Relaxed point defects in Hf2ZrN4 (Cmcm)

Each is one defect in a periodic cell, named by the atoms that it adds and removes. Nearby atoms may have rearranged, and its site needn't be the most stable one. Unless it was free, the lattice is the bulk crystal's, which may come from another functional.

One N vacancy (Hf28N55Zr14, charge +3), loosely relaxed in r2SCAN:
97
Lattice="0 -10.3618 0 0 0 10.4246 -10.867 -5.1809 0" pbc="T T T"
N -6.216 -10.355 0.021
N -3.101 -10.359 0.01
N -7.769 -5.176 0.009
N -4.653 -5.179 0.019
Hf 0 -6.675 0.502
Hf -9.328 -6.514 0.735
Hf -1.539 -1.335 0.735
Hf -7.776 -11.717 0.767
Hf -4.677 -11.719 0.75
Hf -6.189 -6.536 0.752
Hf -3.086 -6.54 0.771
N -6.215 -13.16 1.26
N -9.349 -13.141 1.25
N -7.786 -7.973 1.263
N -4.662 -7.978 1.259
N -1.526 -7.964 1.252
N -3.092 -2.791 1.264
N -0.005 -2.837 1.271
N -4.655 -10.663 2.604
N -1.545 -10.652 2.606
N -7.841 -10.608 2.602
Zr -6.149 -9.178 2.609
Zr -3.085 -9.19 2.613
Zr -0.004 -9.131 2.605
Zr -9.16 -8.963 2.613
N -9.328 -5.47 2.606
N -6.224 -5.477 2.605
N -3.036 -5.425 2.603
Zr -7.791 -4.002 2.609
Zr -4.723 -3.997 2.611
Zr -1.716 -3.781 2.615
N -0.003 -2.816 3.946
N -6.214 -13.152 3.954
N -9.349 -13.139 3.967
N -7.782 -7.962 3.952
N -4.658 -7.969 3.956
N -1.525 -7.959 3.964
N -3.094 -2.781 3.951
Hf -7.779 -11.713 4.442
Hf -3.086 -6.533 4.44
Hf -4.676 -11.713 4.462
Hf -9.328 -6.508 4.483
Hf -6.19 -6.531 4.462
Hf -1.539 -1.327 4.484
Hf 0 -6.67 4.703
N -9.338 -10.378 5.196
N -6.217 -10.351 5.182
N -3.1 -10.349 5.197
N -7.768 -5.175 5.21
N -4.652 -5.173 5.188
N -1.531 -5.192 5.188
N 0 -0.011 5.247
Hf -0.002 -3.825 5.947
Hf -9.269 -14.219 6.004
Hf -7.772 -8.999 5.969
Hf -4.673 -8.988 5.968
Hf -1.599 -9.038 6.004
Hf -6.198 -3.809 5.968
Hf -3.099 -3.819 5.97
N -10.866 -12.765 6.495
N -7.754 -12.749 6.458
N -9.315 -7.574 6.462
N -6.223 -7.571 6.455
N -3.109 -7.568 6.458
N -4.642 -2.39 6.456
N -1.552 -2.393 6.462
Zr -6.196 -11.555 7.816
Zr -3.109 -11.577 7.818
Zr -9.289 -11.524 7.823
N -7.757 -10.069 7.818
N -4.658 -10.079 7.818
N -1.555 -10.084 7.821
Zr -10.863 -6.405 7.81
Zr -7.752 -6.395 7.812
Zr -4.667 -6.373 7.817
Zr -1.574 -6.348 7.823
N -9.314 -4.902 7.821
N -6.208 -4.898 7.819
N -3.107 -4.889 7.818
N -0.002 -4.901 7.815
N 0 -7.588 9.139
N -7.755 -12.75 9.178
N -9.317 -7.571 9.17
N -6.222 -7.567 9.178
N -3.109 -7.569 9.179
N -4.642 -2.388 9.179
N -1.549 -2.391 9.171
Hf -9.271 -14.218 9.634
Hf -1.602 -9.039 9.635
Hf -7.773 -8.994 9.662
Hf -4.674 -8.987 9.668
Hf -6.197 -3.807 9.668
Hf -3.1 -3.817 9.665
Hf -0.002 -3.82 9.681
N -9.336 -10.391 10.413
N -1.533 -5.206 10.422
N -0.001 -0.012 10.405

One N vacancy (Hf28N55Zr14, charge +1), loosely relaxed in r2SCAN:
97
Lattice="0 -10.3618 0 0 0 10.4246 -10.867 -5.1809 0" pbc="T T T"
N -9.307 -10.358 0.002
N -3.099 -10.36 -0.001
N -4.655 -5.174 0.002
Hf -10.865 -11.737 0.737
Hf -7.77 -11.715 0.775
Hf -4.682 -11.719 0.752
Hf -9.25 -6.603 0.781
Hf -6.187 -6.545 0.753
Hf -3.101 -6.535 0.777
Hf -1.627 -1.421 0.784
N -9.32 -13.181 1.242
N -1.547 -7.996 1.245
N -0.004 -2.789 1.242
N -6.206 -13.152 1.251
N -7.777 -7.966 1.253
N -4.664 -7.974 1.252
N -3.093 -2.789 1.255
N -7.762 -10.653 2.605
N -4.661 -10.653 2.603
N -1.541 -10.656 2.586
Zr -9.326 -9.187 2.617
Zr -6.198 -9.172 2.628
Zr -3.097 -9.175 2.596
Zr -0.008 -9.151 2.626
N -9.331 -5.473 2.582
N -6.211 -5.472 2.601
N -3.108 -5.473 2.606
N -0.003 -5.479 2.602
Zr -7.781 -3.993 2.598
Zr -4.681 -3.99 2.621
Zr -1.553 -4.003 2.619
N -9.309 -13.156 3.96
N -6.209 -13.157 3.957
N -7.761 -7.978 3.959
N -4.663 -7.978 3.958
N -1.563 -7.977 3.961
N -3.11 -2.797 3.96
N -0.003 -2.803 3.957
Hf -9.314 -6.543 4.448
Hf -1.552 -1.362 4.45
Hf -10.865 -11.729 4.461
Hf -7.757 -11.731 4.462
Hf -4.653 -11.725 4.456
Hf -3.109 -6.55 4.463
Hf -6.211 -6.542 4.456
N -9.317 -10.361 5.208
N -6.204 -10.362 5.21
N -3.098 -10.362 5.213
N -7.769 -5.179 5.204
N -4.663 -5.182 5.209
N -1.551 -5.181 5.21
N -0.001 -0.002 5.212
Hf -9.317 -14.183 5.97
Hf -7.758 -8.992 5.958
Hf -4.658 -9.001 5.963
Hf -1.554 -9.001 5.971
Hf -6.214 -3.817 5.963
Hf -3.111 -3.812 5.959
Hf -0.003 -3.815 5.959
N -10.865 -12.74 6.462
N -7.758 -12.747 6.459
N -9.304 -7.567 6.459
N -6.205 -7.565 6.462
N -3.106 -7.566 6.461
N -4.659 -2.385 6.463
N -1.559 -2.388 6.46
Zr -6.188 -11.554 7.799
Zr -9.315 -11.541 7.8
Zr -3.087 -11.55 7.824
N -10.865 -10.065 7.817
N -7.76 -10.071 7.814
N -4.657 -10.072 7.819
N -1.538 -10.07 7.838
Zr -10.86 -6.39 7.791
Zr -7.769 -6.367 7.827
Zr -4.669 -6.371 7.792
Zr -1.541 -6.358 7.803
N -9.326 -4.888 7.834
N -6.206 -4.89 7.815
N -3.105 -4.891 7.815
N -10.864 -12.753 9.178
N -7.775 -12.756 9.165
N -6.204 -7.57 9.168
N -3.091 -7.578 9.167
N -9.32 -7.548 9.174
N -4.662 -2.392 9.169
N -1.548 -2.363 9.178
Hf -9.242 -14.123 9.637
Hf -7.767 -9.01 9.643
Hf -1.617 -8.94 9.638
Hf -3.098 -3.829 9.646
Hf -4.681 -8.999 9.666
Hf -6.185 -3.825 9.668
Hf -0.002 -3.803 9.682
N -6.212 -10.371 10.417
N -7.767 -5.185 10.416
N -1.56 -5.185 10.419

One Hf vacancy (Hf27N56Zr14, charge -4), loosely relaxed in r2SCAN:
97
Lattice="0 -10.3618 0 0 0 10.4246 -10.867 -5.1809 0" pbc="T T T"
N -6.204 -10.338 0.008
N -0.001 -10.339 0.021
Hf -4.733 -11.724 0.738
Hf -9.283 -6.552 0.732
Hf -6.135 -6.545 0.738
Hf -1.585 -1.369 0.732
Hf -7.966 -11.722 0.763
Hf -2.903 -6.542 0.761
N -7.737 -7.954 1.24
N -4.659 -7.993 1.249
N -3.136 -2.778 1.238
N -9.171 -13.338 1.265
N -6.213 -13.176 1.25
N -1.7 -8.16 1.263
N -0.005 -2.81 1.254
Zr -0.002 -9.046 2.419
N -7.773 -10.653 2.611
N -4.681 -10.657 2.601
N -1.541 -10.665 2.598
Zr -9.354 -9.188 2.593
Zr -6.22 -9.161 2.571
Zr -3.09 -9.165 2.608
N -9.329 -5.485 2.598
N -6.188 -5.476 2.598
N -3.099 -5.471 2.607
Zr -7.782 -3.983 2.612
Zr -4.655 -3.977 2.579
Zr -1.523 -4.001 2.599
N -0.007 -5.361 2.705
N -9.319 -13.138 3.946
N -1.553 -7.957 3.945
N -6.209 -13.143 3.965
N -7.757 -7.962 3.963
N -4.661 -7.963 3.965
N -3.116 -2.78 3.964
N -0.003 -2.764 3.985
Hf -4.655 -11.717 4.444
Hf -9.323 -6.528 4.428
Hf -6.21 -6.54 4.439
Hf 0 -6.534 4.405
Hf -1.543 -1.344 4.431
Hf -7.763 -11.716 4.459
Hf -3.1 -6.537 4.456
N -9.304 -10.367 5.247
N -6.21 -10.357 5.213
N -3.104 -10.347 5.194
N -7.764 -5.167 5.19
N -4.659 -5.175 5.208
N -1.566 -5.186 5.252
N -0.001 -0.014 5.255
Hf -9.33 -14.193 5.974
Hf -7.768 -8.987 5.978
Hf -4.657 -8.993 5.968
Hf -1.541 -9.008 5.978
Hf -6.212 -3.818 5.963
Hf -3.104 -3.807 5.975
Hf -0.001 -3.825 5.98
N -10.863 -12.746 6.425
N -7.761 -12.757 6.46
N -9.314 -7.579 6.473
N -6.204 -7.563 6.46
N -3.102 -7.573 6.461
N -4.661 -2.382 6.461
N -1.551 -2.398 6.473
Zr -9.321 -11.565 7.825
Zr -6.202 -11.555 7.822
N -10.861 -10.078 7.836
N -7.74 -10.067 7.808
N -4.66 -10.06 7.81
N -1.55 -10.085 7.813
Zr -4.659 -6.37 7.832
Zr -1.539 -6.377 7.83
N -9.315 -4.905 7.811
N -6.207 -4.879 7.808
N -3.127 -4.883 7.804
Zr -3.086 -11.532 7.86
Zr -10.862 -6.426 7.852
Zr -7.772 -6.35 7.864
N -10.865 -12.814 9.036
N -7.785 -12.721 9.172
N -9.317 -7.555 9.178
N -6.157 -7.548 9.16
N -3.081 -7.541 9.17
N -4.713 -2.366 9.16
N -1.552 -2.373 9.178
Hf -9.363 -14.123 9.691
Hf -7.749 -8.997 9.664
Hf -4.628 -8.996 9.689
Hf -1.502 -8.937 9.689
Hf -6.24 -3.815 9.69
Hf -3.12 -3.815 9.661
Hf 0 -4.004 9.807
N -3.123 -10.415 10.346
N -7.753 -5.236 10.338
N -9.21 -10.279 10.403
N -4.667 -5.171 10.41
N -1.661 -5.11 10.375

One Zr vacancy (Hf28N56Zr13, charge -4), loosely relaxed in r2SCAN:
97
Lattice="0 -10.3618 0 0 0 10.4246 -10.867 -5.1809 0" pbc="T T T"
Hf -7.736 -11.72 0.756
Hf -4.632 -11.708 0.764
Hf 0.001 -6.663 0.84
Hf -9.34 -6.543 0.756
Hf -6.238 -6.526 0.766
Hf -3.131 -6.541 0.759
Hf -1.529 -1.36 0.752
N -9.222 -13.113 1.17
N -6.174 -13.121 1.23
N -7.766 -7.983 1.232
N -4.703 -7.938 1.226
N -1.649 -7.932 1.171
N -3.109 -2.803 1.233
N -0.004 -2.819 1.235
N -1.62 -10.82 2.6
N -7.726 -10.619 2.601
N -4.613 -10.621 2.6
Zr -9.284 -9.16 2.607
Zr -2.785 -9.205 2.61
Zr -6.095 -9.139 2.606
N -9.235 -5.636 2.6
N -0.002 -5.469 2.601
N -6.255 -5.44 2.6
N -3.145 -5.439 2.601
Zr -8.08 -4.011 2.606
Zr -4.779 -3.955 2.606
Zr -1.595 -3.975 2.608
N -9.222 -13.106 4.039
N -6.171 -13.111 3.979
N -7.765 -7.977 3.975
N -4.703 -7.93 3.981
N -1.649 -7.924 4.039
N -3.105 -2.794 3.976
N -0.001 -2.811 3.972
Hf -10.865 -11.837 4.365
Hf -7.735 -11.713 4.449
Hf -4.629 -11.701 4.441
Hf -6.237 -6.521 4.44
Hf -3.13 -6.532 4.447
Hf -9.336 -6.536 4.451
Hf -1.529 -1.354 4.454
N -9.311 -10.358 5.204
N -6.18 -10.344 5.23
N -3.088 -10.347 5.22
N -7.78 -5.173 5.236
N -4.69 -5.162 5.231
N -1.559 -5.178 5.205
N -0.001 -0.077 5.39
Hf -9.317 -14.182 5.949
Hf -1.551 -8.998 5.949
Hf -0.002 -3.86 5.95
Hf -7.776 -8.992 5.957
Hf -4.668 -8.98 5.962
Hf -6.203 -3.802 5.964
Hf -3.093 -3.813 5.957
N -10.866 -12.745 6.446
N -7.735 -12.728 6.477
N -9.302 -7.59 6.475
N -6.22 -7.554 6.468
N -3.128 -7.547 6.478
N -4.641 -2.374 6.466
N -1.559 -2.409 6.476
Zr -9.297 -11.561 7.815
Zr -3.095 -11.552 7.818
Zr -6.201 -11.546 7.813
N -10.864 -10.095 7.815
N -7.759 -10.076 7.815
N -4.651 -10.056 7.815
N -1.587 -10.05 7.815
Zr -7.764 -6.368 7.814
Zr -4.657 -6.367 7.814
Zr -1.562 -6.378 7.815
Zr -10.862 -6.326 7.809
N -9.278 -4.867 7.816
N -6.208 -4.874 7.815
N -3.103 -4.895 7.815
N -7.735 -12.723 9.152
N -9.306 -7.589 9.152
N -6.221 -7.553 9.16
N 0 -7.561 9.183
N -3.128 -7.543 9.152
N -4.644 -2.373 9.163
N -1.561 -2.41 9.152
Hf -9.319 -14.181 9.681
Hf -7.779 -8.989 9.672
Hf -4.669 -8.978 9.665
Hf -1.555 -8.998 9.679
Hf -0.003 -3.858 9.68
Hf -6.205 -3.801 9.664
Hf -3.093 -3.813 9.674
N -0.002 -0.078 10.239
N -9.311 -10.363 10.421
N -3.091 -10.358 10.397
N -6.182 -10.347 10.393
N -7.781 -5.179 10.389
N -4.689 -5.167 10.393
N -1.559 -5.184 10.419

One interstitial N atom (Hf28N57Zr14, charge +1), loosely relaxed in r2SCAN:
99
Lattice="0 -10.3618 0 0 0 10.4246 -10.867 -5.1809 0" pbc="T T T"
N -3.119 -10.342 0.005
N -7.787 -5.157 0.043
N -9.332 -10.325 0.066
N -4.682 -5.182 0.052
Hf -4.682 -11.726 0.72
Hf -0.021 -6.551 0.733
Hf -9.425 -6.469 0.723
Hf -3.12 -6.525 0.746
Hf -1.603 -1.355 0.748
Hf -7.774 -11.706 0.751
Hf -6.21 -6.585 0.88
N -9.339 -13.152 1.245
N -4.583 -7.977 1.215
N -1.548 -7.982 1.236
N -7.974 -7.926 1.243
N -3.126 -2.805 1.238
N -0.07 -2.793 1.231
N -6.225 -13.141 1.253
N -7.172 -7.889 2.403
Zr -3.059 -9.156 2.513
Zr -10.858 -14.337 2.589
N -4.536 -10.776 2.62
N -7.781 -10.709 2.632
N -1.547 -10.65 2.602
Zr -9.392 -9.267 2.553
N -9.321 -5.47 2.595
N -3.115 -5.469 2.615
N -0.04 -5.488 2.605
N -6.204 -5.375 2.628
Zr -7.763 -3.961 2.578
Zr -1.59 -3.975 2.576
Zr -4.658 -3.95 2.581
Zr -6.063 -9.492 3.037
N -7.823 -7.878 3.714
N -1.552 -7.996 3.944
N -0.02 -2.807 3.943
N -9.319 -13.178 3.959
N -6.198 -13.17 3.986
N -4.626 -8.008 4.003
N -3.096 -2.83 3.968
Hf -9.358 -6.509 4.435
Hf -6.161 -6.503 4.425
Hf -7.778 -11.788 4.472
Hf -4.604 -11.819 4.529
Hf -10.864 -11.749 4.466
Hf -3.083 -6.576 4.451
Hf -1.551 -1.381 4.451
N -6.194 -10.333 5.096
N -9.31 -10.368 5.189
N -10.865 -5.199 5.217
N -7.76 -5.207 5.25
N -3.09 -10.426 5.325
N -4.665 -5.228 5.261
N -1.549 -5.226 5.271
Hf -10.859 -9.018 5.949
Hf -9.306 -14.214 5.982
Hf -7.762 -9.051 6.029
Hf -4.626 -9.009 6.005
Hf -1.544 -9.021 5.975
Hf -3.086 -3.87 5.994
Hf -6.214 -3.844 6.001
N -9.267 -7.602 6.405
N -6.236 -7.59 6.426
N -10.851 -12.76 6.455
N -7.757 -12.755 6.475
N -3.09 -7.591 6.462
N -4.655 -2.413 6.489
N -1.535 -2.414 6.452
Zr -9.333 -11.587 7.794
Zr -3.105 -11.545 7.771
N -10.848 -10.075 7.815
N -7.768 -10.068 7.807
N -4.678 -10.085 7.825
N -1.533 -10.08 7.818
Zr -7.765 -6.374 7.796
Zr -4.659 -6.379 7.809
Zr -1.551 -6.363 7.795
N -9.325 -4.906 7.823
N -6.214 -4.905 7.844
N -3.123 -4.905 7.83
Zr -0.013 -1.207 7.801
Zr -6.198 -11.593 7.918
N -3.111 -7.55 9.147
N -7.779 -12.746 9.179
N -9.321 -7.559 9.168
N -6.241 -7.557 9.205
N 0 -7.549 9.153
N -4.677 -2.399 9.178
N -1.58 -2.38 9.152
Hf -7.781 -8.999 9.629
Hf -1.578 -8.98 9.648
Hf -9.322 -14.155 9.665
Hf -4.679 -8.969 9.693
Hf -6.241 -3.872 9.72
Hf -3.133 -3.805 9.668
Hf -0.034 -3.808 9.67
N -6.233 -10.401 10.329
N -0.042 -10.329 10.422
N -1.559 -5.173 10.411

One interstitial N atom (Hf28N57Zr14, charge +3), loosely relaxed in r2SCAN:
99
Lattice="0 -10.3618 0 0 0 10.4246 -10.867 -5.1809 0" pbc="T T T"
N -7.778 -5.198 0.029
N -4.681 -5.219 0.033
N -9.31 -10.307 0.095
Hf -4.672 -11.76 0.703
Hf -0.002 -6.567 0.73
Hf -9.442 -6.451 0.7
Hf -7.765 -11.714 0.766
Hf -6.113 -6.565 0.809
Hf -3.079 -6.551 0.75
Hf -1.605 -1.379 0.755
N -9.33 -13.161 1.248
N -4.605 -8.005 1.241
N -1.541 -7.997 1.245
N -3.126 -2.823 1.246
N -0.066 -2.805 1.241
N -6.221 -13.156 1.257
N -7.971 -7.954 1.361
N -7.284 -7.73 2.467
Zr -10.842 -14.346 2.604
N -4.517 -10.774 2.611
N -1.541 -10.65 2.604
N -7.765 -10.645 2.614
Zr -9.484 -9.299 2.58
Zr -3.012 -9.146 2.569
N -9.309 -5.489 2.596
N -3.122 -5.473 2.613
N -0.075 -5.513 2.609
N -6.205 -5.421 2.624
Zr -7.768 -3.988 2.585
Zr -4.68 -3.961 2.595
Zr -1.63 -3.975 2.6
Zr -5.993 -9.477 2.847
N -7.868 -7.858 3.661
N -9.316 -13.167 3.957
N -6.206 -13.167 3.975
N -4.643 -7.987 3.987
N -1.55 -7.995 3.957
N -3.115 -2.825 3.974
N -0.038 -2.804 3.959
Hf -7.769 -11.752 4.435
Hf -10.864 -11.753 4.482
Hf -4.629 -11.799 4.524
Hf -3.073 -6.562 4.455
Hf -9.411 -6.48 4.478
Hf -6.121 -6.476 4.495
Hf -1.577 -1.379 4.454
N -6.204 -10.281 5.018
N -9.305 -10.339 5.155
N -7.764 -5.21 5.237
N -4.666 -5.212 5.248
N -0.003 -0.007 5.199
N -3.096 -10.4 5.287
N -1.559 -5.211 5.262
Hf -0.001 -3.824 5.949
Hf -9.305 -14.18 5.984
Hf -4.64 -8.998 5.97
Hf -1.561 -9.009 5.982
Hf -6.221 -3.808 6
Hf -3.087 -3.844 6.002
Hf -7.759 -9.056 6.055
N -9.264 -7.6 6.405
N -6.242 -7.588 6.435
N -10.849 -12.755 6.463
N -7.758 -12.735 6.464
N -3.1 -7.589 6.469
N -4.67 -2.396 6.489
N -1.543 -2.402 6.467
Zr -9.344 -11.594 7.797
Zr -3.095 -11.536 7.806
N -10.838 -10.085 7.817
N -7.761 -10.08 7.808
N -4.698 -10.095 7.81
N -1.526 -10.085 7.817
Zr -7.762 -6.36 7.805
Zr -4.656 -6.38 7.823
Zr -1.557 -6.358 7.817
N -9.325 -4.901 7.817
N -6.212 -4.901 7.835
N -3.128 -4.908 7.827
Zr -0.007 -1.205 7.817
Zr -6.182 -11.619 7.907
N -7.773 -12.755 9.186
N -10.855 -12.741 9.163
N -9.301 -7.578 9.185
N -6.239 -7.579 9.213
N -3.106 -7.574 9.163
N -4.678 -2.413 9.181
N -1.57 -2.397 9.165
Hf -7.764 -9.028 9.585
Hf -1.575 -9.001 9.646
Hf -9.312 -14.151 9.655
Hf -4.662 -9.004 9.676
Hf -6.234 -3.872 9.708
Hf -3.112 -3.824 9.66
Hf -0.018 -3.818 9.682
N -6.226 -10.383 10.395
N -3.114 -10.38 10.38
N -0.028 -10.361 10.421
N -1.561 -5.202 10.387

One interstitial N atom (Hf28N57Zr14, charge -1), loosely relaxed in r2SCAN:
99
Lattice="0 -10.3618 0 0 0 10.4246 -10.867 -5.1809 0" pbc="T T T"
N -4.683 -5.156 0.028
N -1.566 -5.152 0.018
N -7.759 -5.151 0.089
N -0.278 -9.85 0.445
Hf -7.778 -11.728 0.734
Hf -4.651 -11.719 0.744
Hf -1.513 -1.294 0.706
Hf -9.267 -6.605 0.83
Hf -6.207 -6.531 0.755
Hf -3.119 -6.522 0.767
Hf -0.028 -6.54 0.762
N -6.222 -13.144 1.248
N -7.743 -8.02 1.248
N -3.099 -2.761 1.239
N -9.315 -13.12 1.271
N -4.677 -7.978 1.252
N -1.624 -7.897 1.294
N -0.004 -2.818 1.275
N -7.77 -10.653 2.598
N -1.617 -10.66 2.635
N -4.674 -10.64 2.597
Zr -6.235 -9.163 2.604
Zr -0.033 -9.184 2.621
Zr -3.13 -9.143 2.619
N -9.329 -5.472 2.618
N -6.217 -5.468 2.612
N -0.036 -5.465 2.612
N -3.121 -5.435 2.618
Zr -7.781 -3.986 2.577
Zr -4.681 -3.977 2.603
Zr -1.569 -3.94 2.562
Zr -9.345 -9.207 2.655
N -6.225 -13.154 3.956
N -9.325 -13.144 3.955
N -7.778 -7.966 3.961
N -4.67 -7.958 3.962
N -1.576 -7.963 3.972
N -3.13 -2.79 3.961
N -0.027 -2.788 3.968
Hf -7.771 -11.728 4.441
Hf -4.676 -11.713 4.447
Hf -9.327 -6.543 4.468
Hf -6.226 -6.537 4.458
Hf -3.119 -6.523 4.459
Hf -0.015 -6.542 4.453
Hf -1.575 -1.362 4.455
N -9.331 -10.336 5.144
N -6.222 -10.351 5.192
N -3.126 -10.356 5.218
N -0.016 -10.36 5.22
N -7.772 -5.186 5.216
N -4.675 -5.181 5.227
N -1.568 -5.201 5.279
Hf -9.321 -14.173 5.964
Hf -7.778 -9.015 5.958
Hf -4.672 -8.995 5.964
Hf -1.572 -8.992 5.955
Hf -6.226 -3.819 5.975
Hf -3.127 -3.808 5.977
Hf -0.018 -3.811 5.966
N -9.321 -7.573 6.442
N -0.002 -7.565 6.45
N -7.77 -12.743 6.459
N -6.227 -7.577 6.457
N -3.121 -7.566 6.457
N -4.675 -2.381 6.463
N -1.573 -2.39 6.461
Zr -6.221 -11.555 7.824
Zr -3.116 -11.549 7.828
N -10.863 -10.066 7.807
N -7.777 -10.095 7.803
N -4.681 -10.067 7.81
N -1.57 -10.055 7.809
Zr -7.766 -6.39 7.783
Zr -4.664 -6.368 7.822
Zr -10.865 -6.343 7.789
Zr -1.552 -6.325 7.759
N -9.277 -4.869 7.786
N -6.224 -4.891 7.825
N -3.128 -4.879 7.823
Zr -9.327 -11.587 7.853
N -9.273 -7.636 9.112
N -0.028 -7.53 9.143
N -1.587 -2.405 9.147
N -7.804 -12.769 9.182
N -6.225 -7.548 9.167
N -3.158 -7.51 9.171
N -4.678 -2.384 9.17
Hf -1.634 -8.914 9.597
Hf -9.389 -14.238 9.713
Hf -7.78 -8.999 9.655
Hf -4.698 -9 9.667
Hf -6.248 -3.81 9.678
Hf -3.12 -3.797 9.682
Hf -0.004 -3.802 9.654
N -10.61 -5.697 9.963
N -9.335 -10.372 10.404
N -6.216 -10.374 10.39
N -3.143 -10.366 10.352

One interstitial N atom (Hf28N57Zr14, charge -3), loosely relaxed in r2SCAN:
99
Lattice="0 -10.3618 0 0 0 10.4246 -10.867 -5.1809 0" pbc="T T T"
N -7.764 -5.185 0.044
Hf -7.76 -11.721 0.71
Hf -4.649 -11.697 0.71
Hf -0.005 -6.515 0.704
Hf -3.145 -6.521 0.761
Hf -1.509 -1.34 0.766
Hf -9.227 -6.567 0.948
Hf -6.292 -6.561 0.951
N -7.757 -8.299 1.136
N -9.32 -13.124 1.232
N -6.208 -13.126 1.232
N -1.579 -7.955 1.231
N -3.083 -2.773 1.227
N -10.861 -7.989 1.258
N -4.665 -7.99 1.263
N -7.761 -10.752 2.603
N -10.86 -10.692 2.606
N -4.663 -10.696 2.604
N -1.583 -10.627 2.605
Zr -9.264 -9.207 2.601
Zr -6.229 -9.2 2.602
Zr -3.142 -9.166 2.605
Zr -0.065 -8.992 2.604
N -7.767 -6.674 2.616
N -3.082 -5.44 2.605
N -9.547 -5.264 2.606
N -5.998 -5.255 2.605
Zr -1.487 -3.994 2.606
Zr -7.758 -3.929 2.599
Zr -4.565 -3.828 2.604
N -10.863 -7.987 3.95
N -4.664 -7.986 3.946
N -9.321 -13.124 3.974
N -6.207 -13.126 3.976
N -1.579 -7.953 3.977
N -3.083 -2.771 3.982
N -7.76 -8.319 4.057
Hf -9.232 -6.568 4.273
Hf -6.294 -6.563 4.272
Hf -3.146 -6.525 4.449
Hf -1.511 -1.345 4.444
Hf -7.761 -11.725 4.497
Hf -4.651 -11.699 4.497
Hf -0.006 -6.517 4.505
N -3.106 -10.346 5.212
N -7.764 -5.19 5.18
N -4.655 -5.189 5.243
N -1.552 -5.162 5.209
N -9.338 -10.399 5.297
N -6.184 -10.398 5.294
N -0.005 -0.012 5.253
Hf -9.321 -14.223 5.941
Hf -6.215 -3.86 5.939
Hf -10.859 -8.97 5.978
Hf -7.767 -8.987 6.019
Hf -4.676 -8.973 5.976
Hf -1.557 -8.995 5.961
Hf -3.112 -3.81 5.962
N -7.761 -12.782 6.472
N -0.011 -7.577 6.474
N -9.303 -7.547 6.454
N -6.217 -7.549 6.456
N -3.106 -7.549 6.465
N -4.646 -2.394 6.477
N -1.548 -2.37 6.466
Zr -9.32 -11.588 7.814
Zr -6.204 -11.589 7.819
Zr -3.106 -11.555 7.82
N -7.763 -10.145 7.816
N -4.643 -10.062 7.817
N -1.566 -10.06 7.816
Zr -7.76 -6.379 7.807
Zr -4.655 -6.352 7.817
Zr -1.551 -6.374 7.818
N -9.301 -4.886 7.817
N -6.218 -4.887 7.816
N -3.088 -4.881 7.816
N -0.011 -4.882 7.817
Zr -0.002 -1.165 7.818
N -7.761 -12.781 9.163
N -3.108 -7.552 9.169
N -0.007 -7.581 9.163
N -9.304 -7.545 9.172
N -6.216 -7.546 9.17
N -4.649 -2.4 9.161
N -1.548 -2.373 9.168
Hf -7.765 -8.985 9.601
Hf -9.321 -14.227 9.695
Hf -10.857 -8.969 9.656
Hf -4.674 -8.972 9.657
Hf -1.557 -8.996 9.672
Hf -6.213 -3.866 9.698
Hf -3.11 -3.814 9.673
N -9.338 -10.395 10.344
N -6.184 -10.398 10.337
N -3.104 -10.351 10.416
N -4.653 -5.19 10.392
N -1.551 -5.166 10.422
N -0.008 -0.011 10.38
